Crystal record: BaTiTa2O8 (P-3m1)

This crystal was derived from BaTiV2O8 (P-3m1; itself a constructed crystal) by replacing V by Ta.

How was it computed?
The geometry is from HSE06 (our DFT code, 420 eV cutoff) under symmetry constraints. Single-point runs followed with MS0 (VASP). Values from r2SCAN (our DFT code) and the machine-learned potential PET-OMAD-S follow a separate relaxation.

Computing times, on virtual CPUs of a shared Intel Xeon server
Method | k-points | One run
HSE06 (our DFT code) | 3×3×2 | 2.3 min on 1 CPU
r2SCAN (our DFT code) | 5×5×4 | 1.8 min on 1 CPU
MS0 (VASP) | 5×5×4 | not given
r2SCAN+rVV10 (our DFT code) | 5×5×4 | 88 s on 1 CPU
DD-r2SCANH (our DFT code) | 3×3×2 | 3.2 min on 1 CPU
HSE06+BSE (VASP) | 5×5×3 | not given
PET-OMAD-S | n/a | under 1 s on 1 CPU
One run is the wall time to compute the 12-atom cell from scratch, at fixed geometry with those k-points, plus any analysis of its bands, orbitals and charges, which differs between methods. One run of DD-r2SCANH (our DFT code) leaves out the run for its permittivity. Semilocal runs correct the energies, forces and stresses of HSE06 (our DFT code) for a coarse k-mesh, and a single run's time leaves them out. The time of a method with +BSE in its name includes its semilocal bands and screening, but not the run whose gap it borrows.

MS0 is the first meta-GGA “made simple”. MS0 typically makes a semiconductor's gap 0.6 eV too narrow. The HSE06 k-mesh is coarse, which can put its gap about 0.05 eV off.

What does the calculation predict?
Property | Method and value
Band gap (eV) | HSE06 gives 4.65, r2SCAN gives 3.42, MS0 gives 3.58
Formation energy (eV/atom) | HSE06 gives −2.998, r2SCAN gives −3.125
Volume per atom (Å³) | HSE06 gives 17.02, r2SCAN gives 16.97, PET-OMAD-S gives 16.82
Bulk modulus (GPa) | PET-OMAD-S gives 69
Harmonic-mean electron mass (m_e) | r2SCAN gives 1.444, MS0 gives 1.307
Harmonic-mean hole mass (m_e) | r2SCAN gives 2.65

The hybrid DD-r2SCANH in our DFT code disagrees on the band gap, giving 5.91 eV. Excitons were added by the Bethe-Salpeter equation (HSE06+BSE, in VASP), on r2SCAN bands moved rigidly to the gap of HSE06. In tests, such excitons' binding energies lay 10 to 90% above those of published calculations. The ions are held still. In a polar crystal their screening weakens the real binding, at times severalfold if it is well under 1 eV. The equation's k-mesh and limited bands can put its refractive index 5% off, or 10% near the absorption edge. HSE06's gap is often 1 to 3 eV too narrow in a wide-gap crystal, and about 1 eV in a thin film, which puts the excitons too low by as much, and an index up to 15% too high. In HSE06+BSE, the lowest direct exciton's binding energy is 1.02 eV and the mean refractive index at 589 nm is 2.05. The binding energy counts from the smallest direct gap, and that exciton is dark or weak.

What is known of its stability?
At 0 K, HSE06 finds it unstable, with imaginary vibration at the zone centre (down to 28i cm⁻¹).

Where are the atoms?
The crystal is trigonal (P-3m1). Its primitive cell in POSCAR format:
BaTiTa2O8
1.0
5.7671 0 0
-2.8835 4.9944 0
0 0 7.0909
O Ti Ta Ba
8 1 2 1
Direct
0.3333 0.6667 0.0097
0.6667 0.3333 0.9903
0.1542 0.8458 0.3341
0.8458 0.1542 0.6659
0.1542 0.3084 0.3341
0.8458 0.6916 0.6659
0.6916 0.8458 0.3341
0.3084 0.1542 0.6659
0 0 0.5
0.3333 0.6667 0.2607
0.6667 0.3333 0.7393
0 0 0